Relaxed structures: Fm-3m NaF(100) on I-42d AgGaS2(110)

8 cells of NaF(100) on 2 of AgGaS2(110), with [01-1] along [1-11]; the film is strained by +2.2% and −1.0% in the plane and +0.0% along its normal. The learned potential PET-MAD placed the film on the substrate, for up to three pairs of terminations. DFT then relaxed up to 6 Å on each side of the interface, with the rest of the substrate held and the rest of the film rigid, and the same atoms of each slab alone.

The interface (22 Ag, 64 F, 22 Ga, 64 Na and 44 S atoms), relaxed in r2SCAN+rVV10:
216
Lattice="6.56 0 0 -3.0938 12.75 0 0 0 53.76" pbc="T T F"
S 2.85 5.71 7.001
S 1.303 12.085 7.001
S 0.042 2.32 7.655
S -1.504 8.695 7.655
Ga 6.098 0.163 8.029
Ag 2.267 3.533 7.974
Ga 4.551 6.538 8.029
Ag 0.72 9.908 7.974
Ag 1.957 6.259 9.306
Ag 0.41 12.634 9.306
S -0.564 5.521 9.419
S -2.111 11.896 9.419
Ga 5.769 3.246 9.544
Ga 4.222 9.621 9.544
S 3.637 2.438 9.765
S 2.09 8.813 9.765
S 0.32 2.533 11.429
S -1.227 8.908 11.429
Ag 6.537 0.018 11.605
Ga 2.497 3.181 11.589
Ag 4.991 6.393 11.605
Ga 0.95 9.556 11.589
S 2.626 5.462 11.701
S 1.079 11.837 11.701
S 3.425 2.27 13.457
S 1.878 8.645 13.457
Ga 3.28 0 13.61
Ag -0.773 3.188 13.61
Ga 1.733 6.375 13.61
Ag -2.32 9.562 13.61
S -0.439 5.699 13.764
S -1.986 12.074 13.764
S 2.841 5.699 15.484
S 1.294 12.074 15.484
Ga 0 0 15.638
Ag 2.507 3.188 15.638
Ga -1.547 6.375 15.638
Ag 0.96 9.562 15.638
S 0.145 2.27 15.791
S -1.402 8.645 15.791
S -0.629 5.457 17.512
S -2.175 11.832 17.512
Ag 3.28 0 17.665
Ga -0.773 3.188 17.665
Ag 1.733 6.375 17.665
Ga -2.32 9.562 17.665
S 3.615 2.511 17.819
S 2.068 8.886 17.819
S 0.335 2.511 19.539
S -1.212 8.886 19.539
Ag 0 0 19.693
Ga 2.507 3.188 19.693
Ag -1.547 6.375 19.693
Ga 0.96 9.562 19.693
S 2.651 5.457 19.846
S 1.105 11.832 19.846
S 3.425 2.27 21.567
S 1.878 8.645 21.567
Ga 3.28 0 21.72
Ag -0.773 3.188 21.72
Ga 1.733 6.375 21.72
Ag -2.32 9.562 21.72
S -0.439 5.699 21.874
S -1.986 12.074 21.874
S 2.86 5.659 23.568
S 1.291 12.089 23.604
Ga 0.003 0.025 23.734
Ga -1.539 6.357 23.748
Ag 0.886 9.579 23.698
Ag 2.543 3.127 23.828
S 0.138 2.284 23.919
S -1.456 8.634 23.915
S -0.571 5.442 25.591
S -2.159 11.835 25.586
Ga -0.757 3.17 25.844
Ag 1.883 6.153 25.819
Ga 4.132 9.578 25.763
S 1.99 8.794 25.88
Ag 0.295 12.655 25.888
S 3.632 2.47 26.029
Ga 0.653 9.947 27.24
Ag 4.588 6.562 27.322
Ag 6.146 0.164 27.434
S 0.308 2.558 27.743
S -1.341 8.996 27.68
Ga 2.455 3.399 27.758
S 2.521 5.567 28.136
S 0.967 11.859 28.172
F 3.033 2.791 29.456
Na 4.778 1.645 30.566
F 6.37 0.109 30.728
Na 1.378 1.654 30.666
Na 1.42 5.067 30.703
Na 4.872 5.062 30.653
Na -1.636 11.279 30.698
F -0.175 3.38 30.81
F -0.122 6.606 30.779
Na 1.593 8.13 30.789
Na -1.728 8.175 30.763
F -0.027 9.698 30.811
F 3.219 9.715 30.81
Na 1.601 11.289 30.825
F 3.059 0.196 30.891
F 3.206 6.518 30.924
Na 6.363 0.162 33.017
F 1.485 1.8 33.006
F 4.722 1.787 32.98
Na -0.162 3.345 33.034
F 1.535 4.909 33.002
F 4.763 4.905 33.008
Na -0.109 6.546 33.05
Na 3.076 0.154 33.073
Na 3.188 6.553 33.102
F -1.712 8.133 33.09
F 1.558 8.122 33.089
Na -0.056 9.726 33.066
Na 3.23 9.726 33.065
F -1.678 11.322 33.06
F 1.614 11.325 33.093
Na 3.131 3.341 33.17
F 3.084 0.179 35.346
F 6.366 0.177 35.326
Na 4.754 1.749 35.335
Na 1.458 1.751 35.34
F -0.151 3.35 35.325
Na 1.508 4.947 35.343
Na 4.801 4.947 35.345
F -0.104 6.524 35.336
Na -1.676 11.318 35.338
Na 1.61 11.319 35.349
F 3.131 3.349 35.366
F 3.177 6.523 35.356
Na -1.715 8.139 35.353
Na 1.56 8.138 35.351
F -0.055 9.73 35.357
F 3.225 9.724 35.357
Na 3.085 0.164 37.631
Na 6.365 0.164 37.631
F 1.468 1.758 37.631
F 4.748 1.758 37.631
Na -0.149 3.351 37.631
Na 3.131 3.351 37.631
F 1.514 4.945 37.631
F 4.794 4.945 37.631
Na -0.102 6.539 37.631
Na 3.178 6.539 37.631
F -1.719 8.133 37.631
F 1.561 8.133 37.631
Na -0.056 9.726 37.631
Na 3.224 9.726 37.631
F -1.672 11.32 37.631
F 1.608 11.32 37.631
F 3.085 0.164 39.905
F 6.365 0.164 39.905
Na 1.468 1.758 39.905
Na 4.748 1.758 39.905
F -0.149 3.351 39.905
F 3.131 3.351 39.905
Na 1.514 4.945 39.905
Na 4.794 4.945 39.905
F -0.102 6.539 39.905
F 3.178 6.539 39.905
Na -1.719 8.133 39.905
Na 1.561 8.133 39.905
F -0.056 9.726 39.905
F 3.224 9.726 39.905
Na -1.672 11.32 39.905
Na 1.608 11.32 39.905
Na 3.085 0.164 42.178
Na 6.365 0.164 42.178
F 1.468 1.758 42.178
F 4.748 1.758 42.178
Na -0.149 3.351 42.178
Na 3.131 3.351 42.178
F 1.514 4.945 42.178
F 4.794 4.945 42.178
Na -0.102 6.539 42.178
Na 3.178 6.539 42.178
F -1.719 8.133 42.178
F 1.561 8.133 42.178
Na -0.056 9.726 42.178
Na 3.224 9.726 42.178
F -1.672 11.32 42.178
F 1.608 11.32 42.178
F 3.092 0.167 44.463
F 6.372 0.167 44.463
Na 1.474 1.761 44.468
Na 4.754 1.761 44.468
F -0.142 3.355 44.463
F 3.138 3.355 44.463
Na 1.52 4.948 44.468
Na 4.8 4.948 44.468
F -0.095 6.542 44.463
F 3.185 6.542 44.463
Na -1.713 8.136 44.468
Na 1.567 8.136 44.468
F -0.049 9.73 44.463
F 3.231 9.73 44.463
Na -1.667 11.323 44.468
Na 1.613 11.323 44.468
Na 3.085 0.161 46.739
Na 6.365 0.161 46.739
Na -0.148 3.349 46.739
Na 3.132 3.349 46.739
Na -0.102 6.536 46.739
Na 3.179 6.536 46.739
Na -0.055 9.724 46.739
Na 3.225 9.724 46.739
F 1.47 1.756 46.773
F 4.75 1.756 46.773
F 1.517 4.943 46.773
F 4.797 4.943 46.773
F -1.717 8.131 46.773
F 1.563 8.131 46.773
F -1.67 11.318 46.773
F 1.61 11.318 46.773

The strained slab of Fm-3m NaF(100) alone (64 F and 64 Na atoms), relaxed in r2SCAN+rVV10:
128
Lattice="6.56 0 0 -3.0938 12.75 0 0 0 30.24" pbc="T T F"
F 3.086 0.161 7.126
F 6.366 0.162 7.126
Na 1.468 1.755 7.143
Na 4.747 1.756 7.14
F -0.148 3.349 7.124
F 3.132 3.348 7.124
Na 1.516 4.941 7.14
Na 4.796 4.942 7.142
F -0.101 6.536 7.126
F 3.179 6.535 7.124
Na -1.718 8.131 7.142
Na 1.562 8.13 7.142
F -0.054 9.724 7.126
F 3.226 9.724 7.127
Na -1.671 11.318 7.142
Na 1.608 11.317 7.143
Na 3.085 0.164 9.418
Na 6.365 0.163 9.417
F 1.469 1.757 9.421
F 4.749 1.758 9.421
Na -0.149 3.351 9.416
Na 3.132 3.351 9.42
F 1.516 4.944 9.421
F 4.795 4.944 9.421
Na -0.102 6.537 9.417
Na 3.178 6.537 9.417
F -1.719 8.131 9.422
F 1.562 8.132 9.421
Na -0.056 9.725 9.418
Na 3.225 9.726 9.418
F -1.671 11.32 9.422
F 1.608 11.32 9.422
F 3.086 0.165 11.706
F 6.365 0.164 11.706
Na 1.467 1.757 11.707
Na 4.748 1.757 11.706
F -0.148 3.352 11.706
F 3.132 3.352 11.706
Na 1.514 4.945 11.706
Na 4.795 4.945 11.706
F -0.101 6.539 11.706
F 3.179 6.539 11.706
Na -1.719 8.132 11.707
Na 1.561 8.132 11.707
F -0.055 9.726 11.706
F 3.225 9.727 11.707
Na -1.673 11.32 11.707
Na 1.608 11.32 11.707
Na 3.085 0.166 13.992
Na 6.365 0.166 13.992
F 1.469 1.759 13.992
F 4.749 1.759 13.992
Na -0.148 3.353 13.992
Na 3.132 3.353 13.992
F 1.515 4.947 13.992
F 4.795 4.947 13.992
Na -0.102 6.541 13.992
Na 3.178 6.541 13.992
F -1.718 8.134 13.992
F 1.562 8.134 13.992
Na -0.055 9.728 13.992
Na 3.225 9.728 13.992
F -1.672 11.322 13.992
F 1.608 11.322 13.992
F 3.085 0.166 16.265
F 6.365 0.166 16.265
Na 1.469 1.759 16.265
Na 4.749 1.759 16.265
F -0.148 3.353 16.265
F 3.132 3.353 16.265
Na 1.515 4.947 16.265
Na 4.795 4.947 16.265
F -0.102 6.541 16.265
F 3.178 6.541 16.265
Na -1.718 8.134 16.265
Na 1.562 8.134 16.265
F -0.055 9.728 16.265
F 3.225 9.728 16.265
Na -1.672 11.322 16.265
Na 1.608 11.322 16.265
Na 3.085 0.166 18.539
Na 6.365 0.166 18.539
F 1.469 1.759 18.539
F 4.749 1.759 18.539
Na -0.148 3.353 18.539
Na 3.132 3.353 18.539
F 1.515 4.947 18.539
F 4.795 4.947 18.539
Na -0.102 6.541 18.539
Na 3.178 6.541 18.539
F -1.718 8.134 18.539
F 1.562 8.134 18.539
Na -0.055 9.728 18.539
Na 3.225 9.728 18.539
F -1.672 11.322 18.539
F 1.608 11.322 18.539
F 3.092 0.169 20.823
F 6.372 0.169 20.823
Na 1.474 1.763 20.829
Na 4.754 1.763 20.829
F -0.141 3.357 20.823
F 3.139 3.357 20.823
Na 1.521 4.95 20.829
Na 4.801 4.95 20.829
F -0.095 6.544 20.823
F 3.185 6.544 20.823
Na -1.713 8.138 20.829
Na 1.567 8.138 20.829
F -0.048 9.732 20.823
F 3.232 9.732 20.823
Na -1.666 11.325 20.829
Na 1.614 11.325 20.829
Na 3.086 0.163 23.099
Na 6.366 0.163 23.099
F 1.471 1.758 23.134
F 4.751 1.758 23.134
Na -0.147 3.351 23.099
Na 3.133 3.351 23.099
F 1.517 4.945 23.134
F 4.798 4.945 23.134
Na -0.101 6.538 23.099
Na 3.179 6.538 23.099
F -1.716 8.133 23.134
F 1.564 8.133 23.134
Na -0.054 9.725 23.099
Na 3.226 9.725 23.099
F -1.669 11.32 23.134
F 1.611 11.32 23.134
